Relaxed point defects in RuO4 (P-43n)

Each is one defect in a periodic cell, named by the atoms that it adds and removes. Nearby atoms may have rearranged, and its site needn't be the most stable one. Unless it was free, the lattice is the bulk crystal's, which may come from another functional.

One interstitial B atom (BO64Ru16, atomic moments summing to 0.9 μB), loosely relaxed in HSE06:
81
Lattice="8.3081 8.3081 0 8.3081 0 -8.3081 0 8.3081 -8.3081" pbc="T T T"
O 9.267 9.269 -15.665
O 11.343 11.476 -15.656
O 13.581 13.405 -15.651
O 15.658 15.651 -15.661
O 13.428 15.66 -13.613
O 11.429 9.329 -13.469
O 9.288 7.186 -13.412
O 7.353 9.43 -13.429
O 9.272 11.348 -13.419
O 13.431 11.473 -13.407
O 11.518 13.403 -13.441
O 15.667 13.583 -13.435
Ru 8.309 6.232 -12.461
Ru 8.309 10.388 -12.461
Ru 12.477 12.459 -12.463
O 9.259 5.277 -11.486
O 7.332 7.188 -11.511
O 5.19 9.327 -11.476
O 9.27 9.435 -11.492
O 7.342 11.343 -11.501
O 15.668 11.343 -11.487
O 11.514 11.521 -11.482
O 13.441 13.439 -11.522
O 9.275 13.58 -11.499
O 11.422 15.591 -11.48
O 11.494 7.359 -11.315
O 13.434 9.263 -11.308
Ru 4.154 8.302 -10.692
Ru 12.463 8.308 -10.349
O 13.417 7.332 -9.399
O 11.507 9.28 -9.397
O 9.434 3.174 -9.278
O 7.186 5.133 -9.285
O 11.343 5.104 -9.265
O 9.274 7.349 -9.267
O 4.955 7.493 -9.264
O 3.355 9.105 -9.261
O 7.347 9.264 -9.272
O 15.654 9.263 -9.278
O 5.274 11.47 -9.259
O 9.428 11.528 -9.259
O 13.583 11.512 -9.267
O 7.189 13.391 -9.265
O 11.344 13.448 -9.268
O 9.269 15.652 -9.277
Ru 10.387 4.133 -8.308
Ru 6.234 4.175 -8.313
B 4.157 8.298 -8.318
Ru 8.307 8.307 -8.308
Ru 6.229 12.434 -8.299
Ru 10.392 12.488 -8.3
O 5.28 5.14 -7.351
O 3.358 7.494 -7.368
O 4.957 9.105 -7.372
O 7.192 3.218 -7.346
O 9.43 5.09 -7.34
O 7.351 7.343 -7.347
O 9.263 9.274 -7.347
O 7.18 11.473 -7.327
O 11.351 11.519 -7.345
O 9.444 13.452 -7.328
O 11.509 7.336 -7.223
O 13.422 9.281 -7.216
Ru 12.462 8.307 -6.268
Ru 4.157 8.304 -5.943
O 11.492 9.26 -5.307
O 5.194 7.285 -5.153
O 5.096 3.212 -5.136
O 3.185 5.144 -5.092
O 7.343 5.263 -5.108
O 9.263 7.181 -5.123
O 7.328 9.429 -5.101
O 9.258 11.339 -5.131
Ru 4.14 4.154 -4.153
Ru 8.307 6.225 -4.152
Ru 8.308 10.385 -4.154
O 3.178 3.173 -3.212
O 5.106 5.089 -3.173
O 7.347 7.18 -3.185
O 9.285 9.431 -3.202
Ru 8.309 8.304 -0.008

One interstitial B atom (BO64Ru16, charge -1), loosely relaxed in HSE06:
81
Lattice="8.3081 8.3081 0 8.3081 0 -8.3081 0 8.3081 -8.3081" pbc="T T T"
O 9.271 9.272 -15.663
O 11.343 11.474 -15.659
O 15.665 15.653 -15.657
O 13.58 13.404 -15.649
O 13.43 15.661 -13.61
O 11.401 9.357 -13.465
O 9.286 7.186 -13.41
O 7.358 9.434 -13.433
O 9.27 11.354 -13.415
O 13.436 11.476 -13.403
O 11.52 13.398 -13.449
O 15.667 13.583 -13.435
Ru 8.311 6.232 -12.46
Ru 8.31 10.389 -12.459
Ru 12.476 12.458 -12.463
O 9.262 5.275 -11.484
O 7.336 7.187 -11.51
O 5.216 9.353 -11.487
O 9.268 9.439 -11.485
O 7.344 11.347 -11.502
O 15.665 11.344 -11.485
O 11.516 11.523 -11.476
O 13.443 13.436 -11.526
O 9.273 13.574 -11.501
O 11.395 15.563 -11.49
O 11.493 7.36 -11.316
O 13.436 9.262 -11.311
Ru 4.153 8.302 -10.749
Ru 12.464 8.309 -10.355
O 13.418 7.331 -9.404
O 11.508 9.283 -9.401
O 9.432 3.171 -9.282
O 7.186 5.136 -9.287
O 11.346 5.101 -9.267
O 9.267 7.35 -9.269
O 4.941 7.506 -9.279
O 3.367 9.091 -9.275
O 7.345 9.267 -9.271
O 15.66 9.264 -9.276
O 5.275 11.47 -9.257
O 9.429 11.532 -9.258
O 13.581 11.515 -9.268
O 7.188 13.386 -9.262
O 11.343 13.448 -9.264
O 9.271 15.65 -9.275
Ru 10.39 4.126 -8.313
Ru 6.23 4.182 -8.316
Ru 0.012 8.306 -8.313
B 4.157 8.298 -8.322
Ru 8.297 8.307 -8.308
Ru 6.228 12.429 -8.295
Ru 10.392 12.493 -8.296
O 5.279 5.142 -7.354
O 3.37 7.505 -7.362
O 4.946 9.091 -7.366
O 7.189 3.224 -7.347
O 9.432 5.084 -7.343
O 7.348 7.34 -7.349
O 9.257 9.272 -7.345
O 7.182 11.472 -7.324
O 11.351 11.52 -7.342
O 9.441 13.452 -7.326
O 11.508 7.333 -7.217
O 13.422 9.282 -7.212
Ru 12.463 8.307 -6.262
Ru 4.157 8.304 -5.893
O 11.491 9.259 -5.304
O 5.095 3.216 -5.142
O 3.181 5.141 -5.089
O 7.346 5.257 -5.104
O 9.258 7.177 -5.127
O 5.222 7.259 -5.148
O 7.33 9.43 -5.101
O 9.259 11.341 -5.13
Ru 4.141 4.155 -4.153
Ru 8.307 6.224 -4.151
Ru 8.306 10.386 -4.154
O 3.174 3.177 -3.216
O 5.103 5.087 -3.166
O 7.35 7.176 -3.177
O 9.28 9.431 -3.203

One interstitial B atom (BO64Ru16, charge +2, atomic moments summing to 0.9 μB), loosely relaxed in HSE06:
81
Lattice="8.3081 8.3081 0 8.3081 0 -8.3081 0 8.3081 -8.3081" pbc="T T T"
Ru 8.353 8.371 -16.58
O 15.699 15.707 -15.667
O 13.585 13.416 -15.613
O 9.343 9.364 -15.535
O 10.955 11.195 -15.499
B 10.247 10.269 -14.736
O 11.199 9.379 -13.989
O 9.407 10.927 -13.698
O 13.42 15.647 -13.565
O 9.243 7.241 -13.441
O 13.381 11.437 -13.445
O 11.501 13.392 -13.448
O 15.695 13.56 -13.448
O 7.195 9.339 -13.215
Ru 8.325 6.218 -12.479
Ru 8.317 10.274 -12.463
Ru 12.442 12.421 -12.48
O 7.568 11.48 -11.642
O 9.325 5.29 -11.535
O 7.339 7.133 -11.5
O 15.635 11.342 -11.525
O 11.442 11.464 -11.547
O 13.41 13.361 -11.511
O 9.311 13.592 -11.505
O 9.184 9.351 -11.416
O 11.503 15.686 -11.368
O 11.491 7.395 -11.324
O 5.114 9.317 -11.308
O 13.417 9.308 -11.321
Ru 4.161 8.309 -10.391
Ru 12.461 8.343 -10.355
O 5.135 7.317 -9.477
O 9.368 3.289 -9.441
O 13.435 7.385 -9.407
O 3.195 9.214 -9.37
O 11.499 9.308 -9.405
O 7.136 5.115 -9.278
O 9.261 7.345 -9.255
O 7.371 9.296 -9.284
O 9.409 11.512 -9.269
O 11.357 13.405 -9.283
O 15.703 9.301 -9.23
O 5.295 11.479 -9.224
O 13.567 11.477 -9.21
O 7.199 13.432 -9.228
O 9.299 15.731 -9.227
O 11.442 5.015 -9.143
Ru 6.228 4.147 -8.281
Ru 10.225 4.193 -8.318
Ru 8.306 8.321 -8.304
Ru 6.24 12.462 -8.268
Ru 10.386 12.461 -8.313
O 7.238 3.19 -7.351
O 9.457 13.464 -7.356
O 5.298 5.106 -7.288
O 9.381 5.226 -7.321
O 3.415 7.182 -7.268
O 7.315 7.387 -7.342
O 9.271 9.273 -7.346
O 7.194 11.504 -7.299
O 11.325 11.492 -7.346
O 11.522 7.36 -7.199
O 5.185 9.195 -7.25
O 13.473 9.269 -7.156
Ru 4.15 8.314 -6.331
Ru 12.472 8.311 -6.224
O 11.506 9.278 -5.279
O 5.168 3.193 -5.067
O 3.27 5.15 -5.126
O 7.384 5.312 -5.115
O 9.314 7.219 -5.097
O 4.978 7.575 -5.123
O 7.339 9.415 -5.123
O 9.269 11.327 -5.128
Ru 8.3 10.382 -4.165
Ru 4.194 4.176 -4.137
Ru 8.35 6.261 -4.144
O 3.207 3.235 -3.191
O 5.154 5.133 -3.17
O 7.393 7.211 -3.166
O 9.251 9.432 -3.178

One interstitial Zn atom (O64Ru16Zn, charge +2), loosely relaxed in r2SCAN+rVV10:
81
Lattice="8.3081 8.3081 0 8.3081 0 -8.3081 0 8.3081 -8.3081" pbc="T T T"
O 9.236 9.242 -15.689
O 11.23 11.591 -15.733
O 15.574 15.604 -15.722
O 13.555 13.461 -15.615
Zn 10.343 10.347 -14.572
O 11.592 9.186 -13.693
O 9.221 7.333 -13.465
O 13.403 11.487 -13.474
O 15.674 13.603 -13.488
O 13.405 15.633 -13.543
O 11.452 13.403 -13.439
O 9.184 11.235 -13.327
O 7.099 9.416 -13.166
Ru 8.306 6.281 -12.504
Ru 12.458 12.458 -12.467
Ru 8.115 10.376 -12.25
O 9.33 5.34 -11.558
O 7.299 7.18 -11.498
O 15.637 11.382 -11.52
O 11.486 11.451 -11.524
O 13.427 13.426 -11.496
O 9.31 13.557 -11.458
O 11.486 7.399 -11.386
O 13.463 9.31 -11.367
O 5.062 9.322 -11.277
O 9.053 9.399 -11.271
O 7.228 11.445 -11.327
O 11.438 15.668 -11.318
Ru 12.47 8.351 -10.4
Ru 4.115 8.301 -10.334
O 9.415 3.449 -9.513
O 11.447 5.283 -9.377
O 5.119 7.294 -9.433
O 13.427 7.358 -9.432
O 15.606 9.214 -9.358
O 11.503 9.336 -9.438
O 7.185 5.117 -9.316
O 9.286 7.394 -9.329
O 3.155 9.222 -9.286
O 13.607 11.437 -9.254
O 9.406 11.49 -9.278
O 7.186 13.418 -9.255
O 11.382 13.4 -9.29
O 9.218 15.578 -9.326
O 7.287 9.282 -9.218
O 5.23 11.48 -9.215
Ru 10.374 4.363 -8.494
Ru 6.283 4.113 -8.312
Ru 8.318 8.315 -8.299
Ru 10.397 12.448 -8.309
Ru 6.214 12.465 -8.263
O 9.398 5.341 -7.554
O 7.328 3.151 -7.391
O 5.339 5.062 -7.292
O 7.4 7.284 -7.331
O 9.287 9.285 -7.329
O 7.174 11.497 -7.277
O 11.351 11.464 -7.334
O 9.453 13.454 -7.338
O 3.446 7.096 -7.198
O 11.491 7.338 -7.208
O 5.34 9.051 -7.22
O 13.457 9.276 -7.166
Ru 4.362 8.115 -6.242
Ru 12.452 8.307 -6.22
O 11.47 9.283 -5.266
O 5.285 7.233 -5.168
O 5.14 3.162 -5.102
O 3.216 5.134 -5.146
O 7.403 5.232 -5.133
O 9.338 7.179 -5.109
O 7.34 9.407 -5.125
O 9.284 11.351 -5.149
Ru 4.164 4.156 -4.154
Ru 8.309 10.397 -4.165
Ru 8.352 6.215 -4.144
O 3.17 3.212 -3.174
O 5.138 5.128 -3.183
O 7.358 7.184 -3.19
O 9.28 9.451 -3.161
Ru 8.244 8.245 -0.072

One interstitial Zn atom (O64Ru16Zn, atomic moments summing to 1.8 μB), relaxed in r2SCAN+rVV10:
81
Lattice="8.3081 8.3081 0 8.3081 0 -8.3081 0 8.3081 -8.3081" pbc="T T T"
O 13.59 13.582 -15.827
O 9.3 9.258 -15.658
O 15.668 15.613 -15.653
O 11.466 11.536 -15.635
O 11.358 9.129 -13.608
O 13.453 15.595 -13.604
O 9.267 7.124 -13.49
O 7.34 9.399 -13.45
O 9.31 11.316 -13.455
O 13.388 11.537 -13.453
O 15.691 13.421 -13.39
O 11.428 13.505 -13.403
Ru 8.323 6.173 -12.468
Ru 8.322 10.362 -12.479
Ru 12.403 12.532 -12.432
O 7.317 7.157 -11.542
O 9.285 9.386 -11.499
O 7.359 11.345 -11.508
O 11.42 11.554 -11.473
O 13.405 13.468 -11.456
O 9.282 13.599 -11.517
O 9.328 5.289 -11.447
O 11.448 7.359 -11.352
O 5.163 9.242 -11.362
O 13.393 9.303 -11.448
O 15.865 11.359 -11.256
O 11.481 15.643 -11.336
Ru 4.188 8.281 -10.38
Ru 12.455 8.34 -10.425
O 13.46 7.371 -9.482
O 5.234 11.622 -9.482
O 5.157 7.275 -9.436
O 3.263 9.269 -9.376
O 11.517 9.325 -9.431
O 7.259 13.573 -9.437
O 7.226 5.105 -9.279
O 11.343 5.179 -9.271
O 9.355 7.349 -9.279
O 7.297 9.189 -9.341
O 15.661 9.243 -9.299
O 9.406 11.459 -9.323
O 13.602 11.455 -9.322
O 11.352 13.396 -9.274
O 9.305 15.614 -9.288
O 9.493 3.148 -9.246
Ru 6.222 12.602 -8.53
Ru 6.248 4.116 -8.328
Ru 10.434 4.162 -8.284
Ru 8.295 8.263 -8.347
Ru 10.373 12.41 -8.322
Ru 8.329 16.587 -8.32
O 7.161 11.524 -7.494
O 5.26 5.078 -7.36
O 7.33 7.255 -7.4
O 11.329 11.417 -7.353
O 7.21 3.141 -7.347
O 9.44 5.094 -7.293
O 3.127 7.205 -7.288
O 9.148 9.304 -7.327
O 9.393 13.371 -7.343
O 11.486 7.343 -7.22
O 13.457 9.268 -7.204
O 5.143 9.191 -7.134
Ru 4.052 8.143 -6.233
Ru 12.482 8.288 -6.242
Zn 6.26 10.456 -6.196
O 5.006 7.148 -5.259
O 3.149 5.062 -5.151
O 7.348 5.262 -5.175
O 9.284 7.215 -5.173
O 11.527 9.258 -5.249
O 5.146 3.164 -5.132
O 7.397 9.49 -5.003
O 9.481 11.324 -4.962
Ru 4.168 4.143 -4.172
Ru 8.309 6.244 -4.2
Ru 8.498 10.387 -3.957
O 5.127 5.173 -3.244
O 7.322 7.221 -3.247
O 3.235 3.184 -3.148
O 9.452 9.332 -3.05

One interstitial Zn atom (O64Ru16Zn, charge -2, atomic moments summing to 3.5 μB), relaxed in r2SCAN+rVV10:
81
Lattice="8.3081 8.3081 0 8.3081 0 -8.3081 0 8.3081 -8.3081" pbc="T T T"
O 9.243 9.244 -15.69
O 11.291 11.584 -15.677
O 15.564 15.589 -15.715
O 13.547 13.455 -15.62
Zn 10.341 10.336 -14.578
O 11.588 9.234 -13.638
O 13.44 15.631 -13.552
O 13.432 11.511 -13.455
O 15.646 13.591 -13.465
O 9.226 7.295 -13.444
O 11.473 13.434 -13.416
O 7.157 9.423 -13.273
O 9.236 11.294 -13.34
Ru 8.288 6.271 -12.478
Ru 12.475 12.475 -12.448
Ru 8.159 10.37 -12.279
O 9.294 5.314 -11.518
O 7.289 7.199 -11.485
O 15.645 11.365 -11.476
O 11.501 11.472 -11.495
O 13.45 13.443 -11.468
O 9.297 13.55 -11.467
O 11.481 7.375 -11.406
O 13.448 9.296 -11.381
O 7.205 11.427 -11.359
O 5.089 9.299 -11.308
O 9.152 9.393 -11.314
O 11.457 15.645 -11.333
Ru 12.461 8.326 -10.415
Ru 4.137 8.289 -10.348
O 13.423 7.329 -9.452
O 9.404 3.314 -9.42
O 11.412 5.274 -9.394
O 5.131 7.288 -9.424
O 15.589 9.226 -9.376
O 11.498 9.305 -9.432
O 9.233 15.567 -9.353
O 7.193 5.121 -9.323
O 9.274 7.382 -9.338
O 3.178 9.229 -9.319
O 13.593 11.437 -9.268
O 9.408 11.5 -9.263
O 7.167 13.426 -9.275
O 11.366 13.431 -9.278
O 7.288 9.282 -9.244
O 5.216 11.479 -9.228
Ru 10.364 4.327 -8.456
Ru 6.269 4.125 -8.322
Ru 8.31 8.315 -8.312
Ru 6.204 12.463 -8.278
Ru 10.39 12.47 -8.292
O 9.403 5.328 -7.474
O 7.294 3.166 -7.377
O 5.308 5.088 -7.321
O 7.38 7.287 -7.349
O 9.287 9.284 -7.332
O 7.187 11.503 -7.296
O 11.357 11.486 -7.32
O 9.432 13.457 -7.314
O 3.35 7.156 -7.202
O 11.512 7.34 -7.21
O 5.322 9.155 -7.219
O 13.471 9.281 -7.187
Ru 4.345 8.16 -6.257
Ru 12.482 8.309 -6.225
O 11.498 9.288 -5.262
O 5.263 7.198 -5.203
O 5.128 3.196 -5.142
O 3.171 5.136 -5.12
O 7.391 5.222 -5.147
O 9.319 7.19 -5.112
O 7.351 9.407 -5.108
O 9.29 11.361 -5.116
Ru 4.156 4.162 -4.155
Ru 8.335 6.207 -4.155
Ru 8.318 10.39 -4.135
O 3.193 3.18 -3.177
O 5.133 5.135 -3.183
O 7.331 7.167 -3.196
O 9.295 9.427 -3.151
Ru 8.243 8.24 -0.085

One interstitial Zn atom (O64Ru16Zn, charge -1, atomic moments summing to 0.9 μB), relaxed in r2SCAN+rVV10:
81
Lattice="8.3081 8.3081 0 8.3081 0 -8.3081 0 8.3081 -8.3081" pbc="T T T"
O 9.406 9.326 -15.712
O 11.272 11.559 -15.69
O 13.607 13.614 -15.678
O 15.742 15.7 -15.628
O 13.366 11.437 -13.565
O 13.426 15.611 -13.627
O 11.443 9.087 -13.46
O 11.467 13.428 -13.486
O 15.661 13.567 -13.452
O 9.3 7.202 -13.419
O 7.342 9.414 -13.444
O 9.283 11.358 -13.435
Ru 8.311 6.23 -12.46
Ru 8.307 10.386 -12.461
Ru 12.442 12.422 -12.547
O 11.478 11.457 -11.554
O 13.457 13.368 -11.587
O 9.27 5.259 -11.47
O 7.321 7.2 -11.5
O 5.174 9.071 -11.478
O 9.278 9.417 -11.48
O 7.327 11.35 -11.484
O 15.634 11.351 -11.492
O 9.273 13.567 -11.47
O 11.464 15.444 -11.455
O 13.431 9.28 -11.369
O 11.5 7.315 -11.309
Ru 4.177 8.1 -10.514
Ru 12.473 8.318 -10.366
O 5.096 7.143 -9.461
O 3.22 9.188 -9.507
O 13.471 7.371 -9.392
O 11.497 9.304 -9.406
O 9.309 3.37 -9.332
O 7.147 5.132 -9.268
O 9.198 7.401 -9.318
O 15.707 9.31 -9.298
O 13.558 11.45 -9.268
O 9.398 11.495 -9.269
O 11.378 13.399 -9.313
O 7.28 13.637 -9.295
O 9.326 15.648 -9.314
O 11.299 5.318 -9.229
O 7.218 9.324 -9.225
O 5.366 11.56 -9.237
Ru 6.208 4.129 -8.292
Ru 10.257 4.338 -8.323
Ru 0.083 8.343 -8.334
Ru 8.238 8.343 -8.299
Zn 4.159 10.376 -8.324
Ru 10.402 12.457 -8.314
Ru 6.36 12.652 -8.277
O 7.207 3.17 -7.33
O 5.235 5.079 -7.296
O 9.318 5.299 -7.3
O 7.302 7.333 -7.326
O 9.225 9.31 -7.331
O 11.357 11.469 -7.336
O 7.318 11.688 -7.274
O 9.465 13.465 -7.341
O 3.215 7.154 -7.156
O 11.448 7.365 -7.228
O 13.425 9.294 -7.217
O 5.091 9.201 -7.119
Ru 12.45 8.31 -6.254
Ru 4.137 8.116 -6.107
O 5.162 7.148 -5.175
O 11.497 9.275 -5.25
O 5.134 3.146 -5.063
O 7.345 5.249 -5.127
O 9.289 7.198 -5.118
O 7.337 9.415 -5.135
O 9.292 11.354 -5.118
O 3.159 5.059 -5.036
Ru 8.309 10.383 -4.153
Ru 4.171 4.115 -4.072
Ru 8.308 6.228 -4.149
O 7.327 7.205 -3.187
O 9.283 9.413 -3.176
O 3.246 3.135 -3.051
O 5.148 5.121 -3.136

One interstitial Zn atom (O64Ru16Zn, charge +1, atomic moments summing to 0.9 μB), loosely relaxed in r2SCAN+rVV10:
81
Lattice="8.3081 8.3081 0 8.3081 0 -8.3081 0 8.3081 -8.3081" pbc="T T T"
O 9.221 9.236 -15.692
O 11.248 11.586 -15.718
O 15.569 15.59 -15.726
O 13.554 13.458 -15.616
Zn 10.341 10.343 -14.578
O 11.582 9.197 -13.676
O 9.215 7.33 -13.462
O 13.413 11.496 -13.464
O 15.672 13.6 -13.487
O 13.409 15.633 -13.546
O 11.461 13.415 -13.429
O 9.191 11.249 -13.345
O 7.103 9.421 -13.202
Ru 8.302 6.28 -12.501
Ru 12.463 12.464 -12.461
Ru 8.12 10.375 -12.263
O 9.328 5.338 -11.556
O 7.296 7.178 -11.496
O 15.638 11.379 -11.518
O 11.493 11.46 -11.514
O 13.433 13.432 -11.489
O 9.308 13.555 -11.461
O 11.481 7.398 -11.388
O 13.458 9.309 -11.369
O 5.064 9.321 -11.276
O 9.078 9.409 -11.273
O 7.228 11.442 -11.323
O 11.439 15.667 -11.319
Ru 12.466 8.348 -10.405
Ru 4.119 8.298 -10.333
O 9.426 3.419 -9.508
O 11.445 5.284 -9.387
O 5.122 7.29 -9.434
O 13.425 7.355 -9.439
O 15.597 9.214 -9.368
O 11.501 9.332 -9.438
O 7.182 5.12 -9.322
O 9.282 7.395 -9.331
O 3.16 9.216 -9.284
O 13.605 11.437 -9.257
O 9.405 11.492 -9.272
O 7.18 13.416 -9.258
O 11.379 13.402 -9.289
O 9.212 15.569 -9.334
O 7.285 9.28 -9.217
O 5.227 11.477 -9.216
Ru 10.376 4.357 -8.484
Ru 6.282 4.116 -8.316
Ru 8.317 8.314 -8.3
Ru 6.21 12.462 -8.266
Ru 10.396 12.452 -8.305
O 9.41 5.342 -7.523
O 7.327 3.156 -7.397
O 5.339 5.062 -7.294
O 7.399 7.283 -7.333
O 9.288 9.286 -7.328
O 7.174 11.496 -7.279
O 11.35 11.466 -7.331
O 9.449 13.453 -7.334
O 3.418 7.102 -7.192
O 11.496 7.343 -7.208
O 5.34 9.079 -7.208
O 13.459 9.278 -7.171
Ru 4.353 8.124 -6.239
Ru 12.458 8.31 -6.221
O 11.474 9.285 -5.266
O 5.287 7.23 -5.169
O 5.138 3.168 -5.108
O 3.211 5.134 -5.14
O 7.401 5.229 -5.138
O 9.334 7.179 -5.109
O 7.346 9.406 -5.122
O 9.287 11.35 -5.146
Ru 4.165 4.158 -4.152
Ru 8.313 10.395 -4.161
Ru 8.349 6.21 -4.148
O 3.176 3.206 -3.175
O 5.139 5.13 -3.181
O 7.355 7.177 -3.192
O 9.284 9.447 -3.161
Ru 8.235 8.239 -0.079

One interstitial Zn atom (O64Ru16Zn, charge +2), relaxed in HSE06:
81
Lattice="8.3081 8.3081 0 8.3081 0 -8.3081 0 8.3081 -8.3081" pbc="T T T"
O 9.222 9.23 -15.703
O 11.224 11.599 -15.749
O 15.585 15.613 -15.738
O 13.568 13.449 -15.627
Zn 10.341 10.344 -14.575
O 11.601 9.171 -13.699
O 13.396 15.648 -13.557
O 9.21 7.321 -13.452
O 13.392 11.5 -13.461
O 15.688 13.615 -13.477
O 11.466 13.394 -13.426
O 9.17 11.226 -13.319
O 7.111 9.431 -13.156
Ru 8.305 6.281 -12.503
Ru 12.459 12.459 -12.466
Ru 8.117 10.376 -12.252
O 9.317 5.352 -11.567
O 7.308 7.167 -11.511
O 15.651 11.369 -11.529
O 11.497 11.465 -11.535
O 13.417 13.415 -11.508
O 9.297 13.568 -11.469
O 11.493 7.414 -11.374
O 13.452 9.297 -11.355
O 5.053 9.309 -11.265
O 9.047 9.414 -11.288
O 7.243 11.432 -11.339
O 11.448 15.683 -11.307
Ru 12.469 8.351 -10.401
Ru 4.116 8.3 -10.335
O 9.432 3.46 -9.501
O 11.516 9.326 -9.451
O 11.435 5.273 -9.363
O 5.105 7.302 -9.447
O 13.411 7.366 -9.446
O 7.171 5.103 -9.308
O 9.277 7.411 -9.318
O 3.168 9.209 -9.298
O 15.616 9.199 -9.35
O 9.417 11.504 -9.266
O 11.37 13.392 -9.275
O 9.203 15.588 -9.316
O 7.298 9.272 -9.204
O 13.618 11.446 -9.239
O 5.242 11.487 -9.2
O 7.173 13.402 -9.246
Ru 10.376 4.361 -8.492
Ru 6.281 4.113 -8.312
Ru 8.319 8.316 -8.298
Ru 10.396 12.45 -8.307
Ru 6.214 12.463 -8.262
O 9.414 5.324 -7.561
O 7.316 3.164 -7.402
O 5.35 5.05 -7.304
O 7.414 7.296 -7.341
O 9.275 9.276 -7.341
O 7.162 11.511 -7.285
O 11.338 11.475 -7.347
O 9.464 13.443 -7.346
O 3.457 7.109 -7.181
O 11.506 7.348 -7.198
O 5.324 9.045 -7.204
O 13.445 9.267 -7.155
Ru 4.36 8.117 -6.239
Ru 12.453 8.307 -6.222
O 11.481 9.27 -5.279
O 5.273 7.247 -5.181
O 5.127 3.174 -5.091
O 3.226 5.124 -5.133
O 7.417 5.243 -5.124
O 9.329 7.166 -5.096
O 7.35 9.417 -5.11
O 9.271 11.337 -5.138
Ru 4.162 4.156 -4.154
Ru 8.31 10.395 -4.164
Ru 8.353 6.215 -4.146
O 3.182 3.222 -3.185
O 5.125 5.116 -3.195
O 7.367 7.17 -3.205
O 9.27 9.462 -3.172
Ru 8.243 8.244 -0.074

One interstitial Zn atom (O64Ru16Zn, charge -2, atomic moments summing to 3.6 μB), loosely relaxed in HSE06:
81
Lattice="8.3081 8.3081 0 8.3081 0 -8.3081 0 8.3081 -8.3081" pbc="T T T"
O 9.243 9.23 -15.717
O 11.285 11.577 -15.693
O 15.541 15.586 -15.736
O 13.554 13.444 -15.638
Zn 10.328 10.325 -14.588
O 11.601 9.237 -13.642
O 13.427 15.651 -13.568
O 15.656 13.608 -13.46
O 9.213 7.281 -13.433
O 13.431 11.534 -13.427
O 11.502 13.436 -13.39
O 7.141 9.457 -13.275
O 9.243 11.285 -13.324
Ru 8.282 6.281 -12.489
Ru 12.481 12.481 -12.443
Ru 8.165 10.355 -12.276
O 9.274 5.338 -11.542
O 7.291 7.186 -11.505
O 15.658 11.351 -11.49
O 11.529 11.499 -11.495
O 13.443 13.437 -11.478
O 9.285 13.556 -11.478
O 11.484 7.398 -11.394
O 13.441 9.284 -11.369
O 7.196 11.405 -11.367
O 5.076 9.28 -11.285
O 9.176 9.416 -11.307
O 11.467 15.66 -11.317
Ru 12.46 8.329 -10.423
Ru 4.135 8.284 -10.34
O 13.404 7.335 -9.483
O 9.443 3.3 -9.446
O 11.384 5.28 -9.389
O 5.12 7.291 -9.439
O 15.561 9.219 -9.362
O 11.517 9.297 -9.447
O 7.183 5.104 -9.319
O 9.262 7.403 -9.326
O 3.193 9.215 -9.337
O 13.611 11.451 -9.253
O 7.138 13.405 -9.272
O 11.353 13.421 -9.261
O 9.249 15.556 -9.341
O 7.3 9.266 -9.224
O 5.224 11.484 -9.212
O 9.417 11.522 -9.244
Ru 10.347 4.319 -8.455
Ru 6.28 4.122 -8.325
Ru 8.313 8.315 -8.31
Ru 6.194 12.462 -8.281
Ru 10.388 12.476 -8.289
O 9.439 5.336 -7.457
O 7.282 3.183 -7.39
O 7.399 7.299 -7.363
O 5.333 5.067 -7.334
O 9.274 9.275 -7.344
O 7.168 11.521 -7.309
O 11.341 11.5 -7.332
O 9.441 13.438 -7.32
O 3.346 7.141 -7.167
O 11.531 7.362 -7.197
O 5.321 9.175 -7.193
O 13.448 9.284 -7.173
Ru 4.342 8.163 -6.267
Ru 12.485 8.317 -6.226
O 11.508 9.277 -5.275
O 5.256 7.195 -5.221
O 5.11 3.217 -5.134
O 3.175 5.121 -5.096
O 7.41 5.23 -5.136
O 9.31 7.175 -5.089
O 7.366 9.417 -5.085
O 9.277 11.342 -5.104
Ru 4.157 4.164 -4.151
Ru 8.336 6.197 -4.153
Ru 8.321 10.387 -4.129
O 3.212 3.184 -3.193
O 5.117 5.123 -3.194
O 7.339 7.137 -3.212
O 9.29 9.438 -3.169
Ru 8.237 8.228 -0.099
